Relaxed structures from a DFT study of the Si vacancy at the C core of the basal 90° Shockley partial in SiC (P63mc)

They can include metastable forms and reference structures, such as a clean host or a free molecule. Learned potentials proposed many of the starting structures, and made any amorphous part.

The defect in the dipole's cell (C448Si447, charge +2), relaxed in r2SCAN:
895
Lattice="19.5304 -20.1947 -1.4829 17.7455 20.1947 1.5496 0 0 12.3107" pbc="T T T"
Si 5.307 -2.221 -0.09
C 19.102 -17.97 -0.035
Si 20.896 -17.343 -0.033
C 20.983 -15.452 -0.008
C 15.688 -15.424 -0.016
Si 17.461 -14.802 -0.009
Si 22.773 -14.826 0.001
C 17.499 -12.908 0.013
C 22.814 -12.924 0.026
Si 15.737 -12.278 0.012
Si 21.041 -12.287 0.023
C 10.429 -10.408 0.017
C 15.737 -10.397 0.031
C 21.053 -10.392 0.041
Si 13.966 -9.783 0.028
Si 19.274 -9.761 0.041
C 8.653 -7.941 -0.01
C 13.943 -7.901 0.045
Si 10.427 -7.37 0.023
C 10.434 -5.516 0.022
C 31.815 -5.319 0.026
Si 6.939 -4.832 -0.012
Si 28.18 -4.576 0.036
C 33.74 -2.812 -0.011
C 28.17 -2.602 0.001
Si 31.968 -2.15 -0.025
Si 26.389 -12.319 0.051
C 26.4 -10.403 0.055
Si 24.62 -9.75 0.052
C 19.251 -7.864 0.06
C 24.617 -7.833 0.067
C 29.974 -7.829 0.053
Si 15.702 -7.263 0.057
Si 21.024 -7.231 0.067
Si 26.4 -7.179 0.068
C 15.646 -5.377 0.084
C 20.968 -5.339 0.089
C 26.384 -5.257 0.082
Si 12.164 -4.846 0.071
Si 17.396 -4.729 0.091
Si 22.739 -4.693 0.097
C 7.101 -2.898 0.1
C 17.271 -2.836 0.118
C 22.618 -2.798 0.127
Si 15.48 -2.221 0.128
Si 20.792 -2.186 0.122
Si 26.225 -2.074 0.133
C 20.572 -0.302 0.141
Si 18.769 0.324 0.133
C 12.034 -2.969 0.169
C 15.246 -0.337 0.16
Si 13.425 0.276 0.204
Si 24.046 0.372 0.197
Si 10.225 -2.599 0.275
C 25.84 -0.218 0.301
C 9.771 -0.799 0.614
C 8.158 -0.829 1.186
C 7.573 -2.27 1.349
C 29.621 -0.194 1.301
C 4.439 -2.869 1.434
Si 2.701 -2.207 1.446
C 2.929 -0.317 1.412
Si 4.742 0.305 1.374
Si 31.41 0.386 1.423
C 4.933 2.182 1.437
Si 18.242 -17.332 1.507
C 23.655 -15.474 1.536
C 18.328 -15.442 1.527
Si 14.832 -14.776 1.526
Si 20.108 -14.812 1.534
C 14.856 -12.892 1.548
Si 13.091 -12.272 1.548
Si 7.792 -7.334 1.52
C 7.833 -5.447 1.489
Si 9.583 -4.833 1.517
C 31.001 -2.759 1.528
Si 34.67 -2.185 1.522
Si 29.209 -2.051 1.499
C 34.882 -0.292 1.487
Si 36.681 0.334 1.499
C 31.585 2.276 1.496
Si 6.77 2.754 1.456
Si 33.358 2.882 1.51
Si 28.165 3.023 1.524
C 6.82 4.659 1.503
C 28.177 4.873 1.538
Si 29.947 5.452 1.536
Si 10.43 10.434 1.546
C 15.802 12.308 1.528
C 21.107 12.293 1.529
Si 17.585 12.931 1.524
Si 22.876 12.895 1.526
Si 12.243 12.973 1.528
C 17.648 14.825 1.501
C 22.92 14.785 1.506
Si 14.1 15.484 1.5
Si 19.433 15.452 1.493
C 19.56 17.35 1.464
Si 17.809 17.997 1.466
C 25.489 -12.953 1.582
C 20.151 -12.914 1.557
Si 18.383 -12.284 1.556
Si 23.712 -12.296 1.571
C 13.088 -10.401 1.563
C 18.389 -10.394 1.575
C 23.726 -10.393 1.586
Si 11.315 -9.805 1.559
Si 16.616 -9.767 1.574
Si 21.943 -9.756 1.585
Si 27.292 -9.75 1.597
C 11.304 -7.935 1.565
C 16.589 -7.876 1.594
C 21.929 -7.852 1.603
C 27.297 -7.822 1.603
Si 13.064 -7.306 1.587
Si 18.355 -7.244 1.602
Si 23.708 -7.21 1.609
Si 29.08 -7.173 1.591
C 13.026 -5.429 1.616
C 18.294 -5.355 1.626
C 23.665 -5.311 1.629
C 29.094 -5.238 1.577
Si 14.762 -4.757 1.626
Si 20.056 -4.714 1.633
Si 30.925 -4.661 1.562
Si 25.446 -4.646 1.632
C 21.247 2.232 1.648
C 26.429 2.394 1.638
Si 17.703 2.838 1.643
Si 22.987 2.88 1.646
C 12.231 4.656 1.611
C 17.613 4.726 1.613
C 22.92 4.766 1.609
Si 8.624 5.277 1.568
Si 14.019 5.326 1.608
Si 19.379 5.367 1.608
Si 24.663 5.436 1.594
C 8.636 7.207 1.56
C 13.989 7.232 1.581
C 19.339 7.261 1.582
C 24.643 7.31 1.574
C 29.953 7.324 1.555
Si 12.203 7.859 1.573
Si 17.558 7.88 1.578
Si 22.87 7.9 1.577
Si 28.18 7.923 1.558
C 12.206 9.772 1.552
C 17.552 9.772 1.555
C 22.86 9.778 1.559
Si 15.776 10.406 1.55
Si 21.091 10.401 1.552
Si 26.399 10.383 1.556
C 14.642 -2.861 1.664
C 19.93 -2.82 1.658
C 25.35 -2.745 1.669
Si 12.871 -2.258 1.668
Si 18.125 -2.201 1.658
Si 23.486 -2.156 1.67
C 17.914 -0.316 1.673
C 23.216 -0.277 1.722
Si 16.105 0.31 1.686
Si 21.417 0.34 1.684
C 10.499 2.043 1.653
C 15.936 2.2 1.655
Si 12.302 2.757 1.653
C 12.542 -0.388 1.76
Si 10.667 0.153 1.902
Si 26.622 0.547 1.883
C 7.148 -2.88 2.721
Si 7.434 0.166 2.784
Si 28.832 0.55 2.805
Si 5.343 -2.23 2.927
C 5.593 -0.357 2.896
C 19.103 -17.971 3.043
Si 20.896 -17.344 3.046
Si 6.958 -4.805 2.97
C 32.238 -0.263 2.976
Si 2.066 0.325 2.962
Si 34.035 0.349 3.021
C 7.68 2.068 2.971
C 2.239 2.212 2.985
C 34.205 2.239 3.047
C 29.007 2.398 3.041
Si 4.047 2.83 2.985
Si 30.766 2.944 3.043
Si 5.928 5.327 3.041
C 14.979 14.84 3.043
C 20.292 14.812 3.037
Si 22.061 15.426 3.029
Si 16.779 15.465 3.036
C 16.901 17.363 3.011
C 20.983 -15.452 3.07
C 15.688 -15.423 3.062
Si 17.461 -14.802 3.069
Si 22.773 -14.826 3.079
C 17.499 -12.908 3.091
C 22.815 -12.924 3.104
Si 15.736 -12.277 3.09
Si 21.041 -12.287 3.101
Si 26.389 -12.318 3.128
C 10.428 -10.405 3.093
C 15.736 -10.396 3.109
C 21.053 -10.392 3.119
C 26.4 -10.402 3.133
Si 13.966 -9.781 3.107
Si 19.274 -9.761 3.119
Si 24.62 -9.75 3.13
C 8.653 -7.927 3.068
C 13.943 -7.899 3.125
C 19.251 -7.864 3.138
C 24.616 -7.833 3.144
C 29.974 -7.829 3.13
Si 10.417 -7.329 3.084
Si 15.702 -7.262 3.136
Si 21.024 -7.231 3.145
Si 26.4 -7.179 3.146
C 10.406 -5.436 3.093
C 31.815 -5.319 3.104
Si 28.18 -4.576 3.114
C 33.74 -2.812 3.068
C 28.17 -2.602 3.079
Si 31.968 -2.15 3.053
Si 9.536 2.677 3.146
C 9.526 4.606 3.124
C 25.544 4.838 3.134
C 30.811 4.819 3.07
Si 11.319 5.289 3.139
Si 16.71 5.353 3.147
Si 22.03 5.386 3.144
Si 27.299 5.47 3.088
C 11.309 7.21 3.114
C 16.67 7.251 3.121
C 21.996 7.275 3.119
C 27.294 7.334 3.095
Si 9.53 7.86 3.099
Si 14.884 7.87 3.116
Si 20.22 7.887 3.117
Si 25.52 7.919 3.108
C 9.537 9.781 3.086
C 14.882 9.769 3.093
C 20.21 9.775 3.095
C 25.515 9.786 3.098
Si 13.105 10.414 3.088
Si 18.438 10.404 3.09
Si 23.745 10.399 3.091
C 13.128 12.325 3.069
C 18.462 12.302 3.066
C 23.759 12.288 3.067
Si 14.92 12.943 3.064
Si 20.235 12.92 3.062
C 15.645 -5.375 3.162
C 20.967 -5.339 3.167
C 26.384 -5.258 3.16
Si 12.153 -4.825 3.153
Si 17.396 -4.728 3.169
Si 22.739 -4.693 3.175
C 12.087 -2.932 3.201
C 17.271 -2.835 3.195
C 22.618 -2.799 3.205
Si 15.482 -2.218 3.201
Si 20.792 -2.186 3.2
Si 26.225 -2.074 3.211
C 15.238 -0.336 3.231
C 20.572 -0.302 3.219
Si 18.768 0.324 3.21
C 13.239 2.163 3.205
C 18.603 2.216 3.186
C 23.865 2.264 3.191
Si 15.021 2.817 3.188
Si 20.357 2.853 3.182
Si 25.569 2.974 3.174
C 14.933 4.705 3.153
C 20.275 4.741 3.151
Si 13.416 0.28 3.276
Si 24.046 0.372 3.274
Si 10.428 -2.297 3.438
C 25.84 -0.218 3.379
C 9.851 -0.547 3.564
C 8.302 -0.54 4.213
Si 7.897 -2.355 4.448
C 29.621 -0.194 4.379
C 4.487 -2.873 4.492
Si 2.731 -2.211 4.511
C 2.929 -0.318 4.493
Si 4.738 0.302 4.459
Si 31.411 0.386 4.501
C 4.933 2.183 4.515
Si 6.771 2.76 4.527
C 19.563 17.351 4.541
Si 17.811 17.997 4.545
C 18.008 19.891 4.52
Si 18.242 -17.332 4.584
C 23.657 -15.473 4.615
C 18.328 -15.442 4.605
Si 14.831 -14.775 4.604
Si 20.108 -14.812 4.612
C 14.854 -12.89 4.625
C 20.151 -12.914 4.635
Si 13.089 -12.268 4.625
Si 18.383 -12.283 4.634
Si 23.713 -12.297 4.649
C 13.084 -10.397 4.64
Si 11.311 -9.794 4.63
C 11.295 -7.917 4.63
Si 7.763 -7.327 4.593
C 7.778 -5.444 4.556
Si 30.926 -4.661 4.64
C 31.001 -2.76 4.606
Si 34.672 -2.185 4.6
Si 29.209 -2.051 4.577
C 34.882 -0.292 4.565
Si 36.681 0.334 4.578
C 31.585 2.276 4.574
Si 33.358 2.882 4.588
Si 28.165 3.023 4.601
C 6.821 4.664 4.577
C 28.177 4.874 4.616
Si 8.626 5.28 4.645
Si 29.947 5.453 4.614
C 8.637 7.209 4.637
C 29.952 7.326 4.633
Si 28.179 7.926 4.635
C 12.206 9.773 4.63
C 17.552 9.772 4.632
C 22.861 9.781 4.632
Si 10.429 10.435 4.624
Si 15.776 10.406 4.628
Si 21.093 10.404 4.628
Si 26.4 10.392 4.634
C 15.803 12.309 4.606
C 21.112 12.298 4.602
Si 17.585 12.932 4.601
Si 22.883 12.903 4.599
Si 12.243 12.973 4.606
C 17.649 14.826 4.579
C 22.936 14.796 4.563
Si 14.1 15.484 4.578
Si 19.435 15.453 4.572
C 25.49 -12.952 4.66
C 18.389 -10.394 4.653
C 23.726 -10.393 4.664
Si 16.615 -9.766 4.652
Si 21.943 -9.756 4.663
Si 27.291 -9.751 4.675
C 16.588 -7.875 4.672
C 21.929 -7.852 4.681
C 27.297 -7.823 4.681
Si 13.057 -7.298 4.661
Si 18.355 -7.244 4.68
Si 23.708 -7.21 4.686
Si 29.08 -7.173 4.668
C 13.017 -5.417 4.691
C 18.294 -5.355 4.704
C 23.665 -5.311 4.707
C 29.094 -5.238 4.655
Si 9.546 -4.912 4.661
Si 14.758 -4.757 4.705
Si 20.055 -4.714 4.711
Si 25.446 -4.646 4.71
C 14.647 -2.861 4.74
C 19.929 -2.82 4.736
C 25.35 -2.745 4.747
Si 18.123 -2.201 4.736
Si 23.486 -2.156 4.748
C 17.911 -0.317 4.75
C 10.506 2.082 4.739
C 15.934 2.199 4.732
C 21.247 2.232 4.725
C 26.429 2.394 4.715
Si 12.307 2.772 4.734
Si 17.701 2.838 4.721
Si 22.986 2.88 4.723
C 12.235 4.666 4.689
C 17.613 4.726 4.691
C 22.92 4.766 4.687
Si 14.022 5.331 4.685
Si 19.379 5.367 4.685
Si 24.663 5.436 4.671
C 13.991 7.236 4.659
C 19.339 7.261 4.659
C 24.643 7.31 4.65
Si 12.204 7.861 4.65
Si 17.558 7.88 4.656
Si 22.87 7.902 4.652
C 9.546 -3.081 4.753
Si 12.886 -2.247 4.792
C 23.216 -0.277 4.8
Si 16.101 0.309 4.763
Si 21.417 0.34 4.762
C 12.564 -0.378 4.851
Si 10.709 0.207 5.014
Si 26.622 0.547 4.96
Si 7.479 0.218 5.856
Si 28.832 0.55 5.882
C 7.02 -2.965 6.019
Si 5.339 -2.242 6.041
C 5.618 -0.354 5.96
Si 2.067 0.323 6.04
C 19.104 -17.971 6.121
Si 20.898 -17.344 6.123
C 20.984 -15.453 6.148
C 15.688 -15.423 6.139
Si 17.461 -14.801 6.147
C 8.642 -7.928 6.142
Si 6.932 -4.839 6.099
C 33.742 -2.812 6.146
Si 31.969 -2.15 6.131
C 32.239 -0.263 6.053
Si 34.035 0.349 6.098
C 7.682 2.103 6.06
C 2.24 2.212 6.062
C 34.205 2.239 6.125
C 29.007 2.398 6.118
Si 4.049 2.83 6.062
Si 30.766 2.945 6.12
C 30.811 4.82 6.147
Si 5.929 5.329 6.119
C 13.129 12.326 6.147
C 18.464 12.303 6.142
C 23.744 12.278 6.144
Si 14.921 12.943 6.141
Si 20.239 12.921 6.138
C 14.98 14.84 6.12
C 20.304 14.814 6.11
Si 22.084 15.425 6.102
Si 16.78 15.465 6.114
C 16.903 17.363 6.089
Si 22.775 -14.826 6.157
C 17.498 -12.907 6.168
C 22.816 -12.924 6.182
Si 15.736 -12.276 6.168
Si 21.042 -12.287 6.178
Si 26.389 -12.32 6.208
C 10.427 -10.4 6.167
C 15.735 -10.395 6.186
C 21.053 -10.392 6.197
C 26.4 -10.403 6.211
Si 13.963 -9.779 6.183
Si 19.274 -9.761 6.196
Si 24.62 -9.75 6.208
C 13.939 -7.897 6.199
C 19.251 -7.864 6.216
C 24.617 -7.833 6.222
C 29.974 -7.829 6.208
Si 10.418 -7.352 6.178
Si 15.699 -7.261 6.213
Si 21.024 -7.231 6.223
Si 26.4 -7.179 6.223
C 10.408 -5.497 6.197
C 15.642 -5.375 6.24
C 20.967 -5.339 6.245
C 26.384 -5.258 6.237
C 31.816 -5.319 6.182
Si 12.14 -4.823 6.237
Si 17.394 -4.729 6.247
Si 28.18 -4.576 6.192
C 28.17 -2.602 6.156
Si 9.539 2.696 6.233
C 9.528 4.619 6.205
C 14.934 4.707 6.231
C 20.274 4.74 6.228
C 25.544 4.838 6.211
Si 11.321 5.294 6.218
Si 16.71 5.354 6.225
Si 22.03 5.386 6.221
Si 27.299 5.471 6.165
C 11.311 7.214 6.192
C 16.671 7.251 6.198
C 21.997 7.275 6.194
C 27.294 7.335 6.172
Si 9.531 7.861 6.177
Si 14.885 7.872 6.194
Si 20.22 7.887 6.193
Si 25.52 7.92 6.184
C 9.537 9.782 6.164
C 14.883 9.77 6.171
C 20.211 9.774 6.17
C 25.513 9.788 6.173
Si 13.105 10.414 6.166
Si 18.439 10.405 6.166
Si 23.74 10.396 6.168
Si 22.738 -4.693 6.252
C 12.075 -2.934 6.296
C 17.269 -2.836 6.274
C 22.617 -2.798 6.282
Si 15.481 -2.219 6.291
Si 20.79 -2.186 6.278
Si 26.225 -2.074 6.288
C 15.246 -0.337 6.313
C 20.571 -0.302 6.296
Si 18.767 0.323 6.288
C 13.241 2.166 6.286
C 18.602 2.215 6.264
C 23.865 2.264 6.268
Si 15.021 2.818 6.268
Si 20.357 2.853 6.259
Si 25.569 2.974 6.252
Si 10.323 -2.396 6.358
Si 13.429 0.281 6.368
Si 24.046 0.372 6.352
C 25.84 -0.218 6.456
C 9.889 -0.573 6.63
C 8.306 -0.556 7.278
C 29.621 -0.194 7.456
Si 4.753 0.3 7.527
C 4.451 -2.872 7.592
Si 7.885 -2.385 7.59
Si 2.721 -2.211 7.6
C 2.934 -0.318 7.569
C 34.883 -0.292 7.642
Si 31.411 0.386 7.578
C 4.937 2.184 7.593
Si 6.772 2.77 7.608
Si 19.442 15.452 7.646
C 19.578 17.35 7.612
Si 17.821 17.996 7.618
C 18.01 19.89 7.598
Si 18.242 -17.332 7.661
C 23.657 -15.475 7.694
C 18.328 -15.442 7.682
Si 14.832 -14.776 7.681
Si 20.108 -14.812 7.689
C 25.49 -12.956 7.741
C 14.856 -12.892 7.703
C 20.151 -12.914 7.712
Si 13.091 -12.271 7.702
Si 18.383 -12.283 7.711
Si 23.713 -12.298 7.728
C 13.086 -10.402 7.717
C 18.389 -10.394 7.73
C 23.727 -10.393 7.742
Si 11.313 -9.805 7.711
Si 16.615 -9.767 7.729
Si 21.944 -9.756 7.74
C 11.299 -7.94 7.717
C 16.588 -7.875 7.748
Si 7.76 -7.343 7.68
Si 13.055 -7.302 7.741
Si 29.081 -7.173 7.746
C 7.773 -5.48 7.66
C 29.094 -5.238 7.732
Si 9.537 -4.923 7.744
Si 30.926 -4.661 7.717
C 31.001 -2.76 7.683
Si 34.676 -2.186 7.677
Si 29.209 -2.051 7.654
Si 36.682 0.333 7.655
C 31.585 2.276 7.651
Si 33.358 2.882 7.665
Si 28.165 3.023 7.679
C 6.821 4.669 7.66
C 28.177 4.874 7.693
Si 8.626 5.282 7.727
Si 24.663 5.436 7.748
Si 29.947 5.454 7.691
C 8.637 7.21 7.717
C 13.991 7.235 7.736
C 19.339 7.261 7.736
C 24.643 7.31 7.727
C 29.952 7.326 7.71
Si 12.204 7.861 7.729
Si 17.558 7.88 7.733
Si 22.869 7.9 7.729
Si 28.179 7.929 7.711
C 12.207 9.773 7.708
C 17.552 9.772 7.71
C 22.859 9.776 7.709
Si 10.43 10.435 7.702
Si 15.777 10.406 7.705
Si 21.089 10.4 7.706
Si 26.395 10.393 7.709
C 15.804 12.309 7.683
C 21.103 12.289 7.681
Si 17.587 12.931 7.678
Si 22.871 12.891 7.681
Si 12.243 12.973 7.684
C 17.653 14.826 7.654
C 22.915 14.772 7.652
Si 14.101 15.484 7.656
Si 27.292 -9.751 7.753
C 21.929 -7.852 7.758
C 27.297 -7.823 7.759
Si 18.354 -7.244 7.757
Si 23.708 -7.21 7.764
C 13.016 -5.425 7.77
C 18.293 -5.355 7.781
C 23.665 -5.311 7.784
Si 14.754 -4.756 7.785
Si 20.055 -4.714 7.788
Si 25.446 -4.646 7.787
C 9.545 -3.093 7.841
C 14.641 -2.863 7.825
C 19.928 -2.821 7.814
C 25.35 -2.745 7.824
Si 18.121 -2.202 7.817
Si 23.486 -2.156 7.825
C 17.913 -0.317 7.829
Si 16.105 0.308 7.845
Si 21.417 0.34 7.839
C 10.507 2.075 7.821
C 15.934 2.198 7.812
C 21.247 2.232 7.803
C 26.429 2.394 7.793
Si 12.304 2.768 7.815
Si 17.701 2.838 7.799
Si 22.986 2.88 7.801
C 12.236 4.665 7.767
C 17.613 4.726 7.769
C 22.92 4.766 7.764
Si 14.021 5.33 7.763
Si 19.379 5.367 7.762
Si 12.864 -2.265 7.856
C 12.57 -0.386 7.931
C 23.216 -0.277 7.877
Si 26.622 0.547 8.038
Si 10.71 0.185 8.069
Si 7.486 0.211 8.923
C 5.622 -0.358 9.037
Si 28.832 0.55 8.96
Si 5.333 -2.244 9.123
C 32.239 -0.263 9.131
Si 2.07 0.322 9.115
C 7.683 2.095 9.139
C 2.241 2.211 9.141
Si 4.051 2.828 9.139
C 19.103 -17.971 9.198
Si 20.896 -17.344 9.199
C 20.983 -15.452 9.225
C 15.688 -15.424 9.217
Si 17.461 -14.802 9.224
Si 22.773 -14.827 9.235
C 17.499 -12.908 9.246
Si 15.737 -12.278 9.245
C 10.426 -10.407 9.248
C 8.642 -7.936 9.229
Si 6.927 -4.848 9.19
C 7.01 -2.972 9.169
C 33.742 -2.812 9.222
C 28.17 -2.602 9.234
Si 31.969 -2.15 9.207
Si 34.035 0.349 9.175
C 34.205 2.239 9.202
C 29.007 2.398 9.196
Si 30.766 2.945 9.198
C 30.811 4.82 9.225
Si 5.93 5.323 9.202
Si 27.3 5.471 9.242
C 27.295 7.335 9.249
C 9.537 9.782 9.242
C 14.883 9.769 9.249
C 20.209 9.771 9.249
Si 13.105 10.414 9.244
Si 18.438 10.404 9.245
Si 23.737 10.39 9.246
C 13.129 12.326 9.225
C 18.461 12.301 9.221
C 23.738 12.267 9.225
Si 14.922 12.943 9.219
Si 20.234 12.918 9.217
C 14.982 14.84 9.198
C 20.295 14.81 9.191
Si 22.071 15.424 9.184
Si 16.784 15.464 9.191
C 16.91 17.362 9.165
C 22.815 -12.924 9.26
Si 21.041 -12.287 9.256
Si 26.389 -12.32 9.285
C 15.737 -10.397 9.263
C 21.053 -10.392 9.274
C 26.4 -10.403 9.289
Si 13.965 -9.783 9.26
Si 19.274 -9.761 9.274
Si 24.62 -9.75 9.285
C 13.942 -7.902 9.275
C 19.251 -7.864 9.293
C 24.617 -7.833 9.3
C 29.975 -7.829 9.286
Si 10.42 -7.365 9.257
Si 15.7 -7.263 9.29
Si 21.024 -7.232 9.3
Si 26.4 -7.179 9.301
C 10.409 -5.513 9.276
C 15.645 -5.377 9.316
C 20.967 -5.339 9.322
C 26.384 -5.258 9.315
C 31.816 -5.319 9.259
Si 12.139 -4.831 9.314
Si 17.394 -4.729 9.325
Si 22.738 -4.693 9.33
Si 28.18 -4.576 9.269
C 18.603 2.215 9.342
C 23.865 2.264 9.346
Si 9.54 2.68 9.312
Si 15.02 2.816 9.346
Si 20.357 2.853 9.337
Si 25.569 2.974 9.329
C 9.529 4.61 9.286
C 14.933 4.704 9.308
C 20.274 4.74 9.306
C 25.544 4.838 9.288
Si 11.32 5.29 9.296
Si 16.709 5.353 9.303
Si 22.03 5.385 9.299
C 11.31 7.211 9.271
C 16.671 7.251 9.276
C 21.996 7.274 9.273
Si 9.531 7.86 9.256
Si 14.884 7.87 9.272
Si 20.22 7.885 9.271
Si 25.52 7.919 9.261
C 25.512 9.786 9.251
C 12.065 -2.946 9.383
C 17.266 -2.836 9.355
C 22.618 -2.799 9.36
Si 10.308 -2.425 9.421
Si 15.472 -2.223 9.37
Si 20.791 -2.186 9.355
Si 26.225 -2.074 9.366
C 15.247 -0.339 9.395
C 20.572 -0.302 9.374
Si 13.426 0.271 9.442
Si 18.768 0.324 9.366
Si 24.046 0.372 9.429
C 13.241 2.159 9.367
C 25.84 -0.218 9.534
C 9.887 -0.601 9.706
C 8.314 -0.556 10.356
C 29.621 -0.194 10.534
C 2.934 -0.32 10.646
Si 4.75 0.298 10.597
Si 18.242 -17.332 10.739
C 4.471 -2.877 10.688
Si 7.888 -2.362 10.697
Si 2.72 -2.211 10.687
Si 29.209 -2.051 10.732
C 34.882 -0.292 10.72
Si 36.681 0.334 10.732
Si 31.411 0.386 10.656
C 4.936 2.178 10.672
C 31.585 2.276 10.729
Si 6.776 2.742 10.692
Si 33.358 2.882 10.743
C 6.824 4.651 10.745
C 17.651 14.825 10.735
C 22.909 14.769 10.734
Si 14.101 15.484 10.733
Si 19.439 15.451 10.727
C 19.574 17.349 10.701
Si 17.818 17.996 10.701
C 18.011 19.89 10.676
C 23.655 -15.475 10.77
C 18.328 -15.442 10.76
Si 14.832 -14.777 10.759
Si 20.108 -14.812 10.767
C 25.489 -12.955 10.816
C 14.857 -12.893 10.78
C 20.151 -12.914 10.79
Si 13.092 -12.273 10.78
Si 18.383 -12.284 10.789
Si 23.712 -12.297 10.804
C 13.089 -10.404 10.795
C 18.389 -10.395 10.808
C 23.726 -10.393 10.819
Si 11.316 -9.81 10.79
Si 16.615 -9.767 10.807
Si 21.943 -9.756 10.818
Si 27.292 -9.751 10.83
C 11.305 -7.945 10.795
C 16.589 -7.876 10.826
C 21.929 -7.852 10.836
C 27.297 -7.823 10.836
Si 7.756 -7.344 10.764
Si 13.061 -7.309 10.816
Si 18.355 -7.244 10.835
Si 23.708 -7.21 10.842
Si 29.081 -7.173 10.824
C 7.763 -5.47 10.755
C 13.027 -5.434 10.841
C 29.094 -5.238 10.81
Si 9.535 -4.944 10.807
Si 30.926 -4.661 10.795
C 31.002 -2.759 10.76
Si 34.671 -2.185 10.754
Si 28.165 3.023 10.756
C 12.231 4.655 10.844
C 17.613 4.726 10.846
C 22.92 4.766 10.842
C 28.177 4.874 10.771
Si 8.626 5.276 10.805
Si 14.019 5.325 10.841
Si 19.379 5.367 10.841
Si 24.663 5.436 10.826
Si 29.947 5.453 10.769
C 8.636 7.207 10.794
C 13.99 7.232 10.814
C 19.34 7.261 10.815
C 24.644 7.309 10.805
C 29.953 7.325 10.788
Si 12.203 7.859 10.806
Si 17.558 7.879 10.811
Si 22.869 7.898 10.808
Si 28.179 7.924 10.79
C 12.207 9.772 10.786
C 17.552 9.771 10.788
C 22.857 9.773 10.789
Si 10.43 10.435 10.779
Si 15.777 10.406 10.784
Si 21.088 10.398 10.784
Si 26.395 10.386 10.791
C 15.803 12.308 10.762
C 21.101 12.287 10.761
Si 17.586 12.931 10.757
Si 22.868 12.888 10.758
Si 12.243 12.973 10.761
C 18.294 -5.356 10.859
C 23.665 -5.311 10.862
Si 14.759 -4.759 10.86
Si 20.055 -4.714 10.866
Si 25.446 -4.646 10.865
C 9.522 -3.121 10.937
C 14.628 -2.867 10.909
C 19.93 -2.821 10.891
C 25.35 -2.745 10.902
Si 12.838 -2.281 10.939
Si 18.124 -2.202 10.892
Si 23.486 -2.156 10.903
C 17.915 -0.317 10.907
Si 16.106 0.308 10.922
Si 21.417 0.34 10.917
C 10.503 2.037 10.911
C 15.936 2.199 10.889
C 21.247 2.232 10.881
C 26.429 2.394 10.87
Si 12.302 2.754 10.894
Si 17.702 2.838 10.877
Si 22.986 2.88 10.879
C 12.568 -0.403 11.015
C 23.216 -0.277 10.955
Si 10.71 0.124 11.142
Si 26.622 0.547 11.115
Si 7.487 0.153 12.015
Si 28.832 0.55 12.037
C 5.611 -0.361 12.113
C 32.238 -0.263 12.208
Si 2.066 0.325 12.191
C 7.694 2.044 12.245
C 2.239 2.212 12.217
Si 4.048 2.829 12.215
C 16.902 17.363 12.243
Si 34.035 0.349 12.253
C 34.205 2.239 12.28
C 29.007 2.398 12.273
Si 30.766 2.944 12.276
C 30.811 4.819 12.303
Si 5.928 5.324 12.277
Si 27.3 5.47 12.321
C 11.309 7.208 12.348
C 27.294 7.334 12.328
Si 9.53 7.859 12.333
Si 14.883 7.869 12.349
Si 25.52 7.916 12.34
C 9.537 9.781 12.319
C 14.882 9.769 12.326
C 20.21 9.772 12.328
C 25.511 9.782 12.331
Si 13.105 10.413 12.321
Si 18.439 10.404 12.323
Si 23.737 10.389 12.325
C 13.129 12.325 12.303
C 18.461 12.301 12.3
C 23.737 12.267 12.304
Si 14.921 12.943 12.297
Si 20.235 12.919 12.296
C 14.98 14.84 12.275
C 20.297 14.811 12.273
Si 22.073 15.419 12.265
Si 16.779 15.465 12.269
C 13.244 2.159 12.441
C 18.604 2.216 12.419
C 23.865 2.264 12.424
Si 9.542 2.673 12.389
Si 15.022 2.816 12.422
Si 20.358 2.853 12.415
Si 25.569 2.974 12.407
C 9.525 4.603 12.361
C 14.933 4.704 12.386
C 20.275 4.741 12.384
C 25.544 4.838 12.367
Si 11.318 5.286 12.372
Si 16.709 5.353 12.38
Si 22.031 5.385 12.377
C 16.67 7.25 12.354
C 21.997 7.274 12.352
Si 20.22 7.886 12.35
C 18.008 19.891 13.753
